Relaxed surfaces of AlLa2I3 (P-3m1)

Miller indices refer to the conventional cell with roughly a = 4.4 Å, c = 27.7 Å. A slab's termination, or an adsorbate's site, needn't be the most stable one. Unless it was free, the lattice is the bulk crystal's, which may come from another functional.

A (0001) slab (2 Al, 6 I and 4 La atoms, net moment 2 μB), relaxed in r2SCAN:
12
Lattice="4.3885 0 0 -2.1943 3.8006 0 0 0 39.9624" pbc="T T F"
I 0 2.534 7.824
La 0 0 9.916
I 0 2.534 11.997
I 2.194 1.267 15.654
La 0 0 17.767
Al 0 2.534 19.801
Al 2.194 1.267 20.161
La 0 0 22.196
I 0 2.534 24.309
I 2.194 1.267 27.965
La 0 0 30.046
I 2.194 1.267 32.138
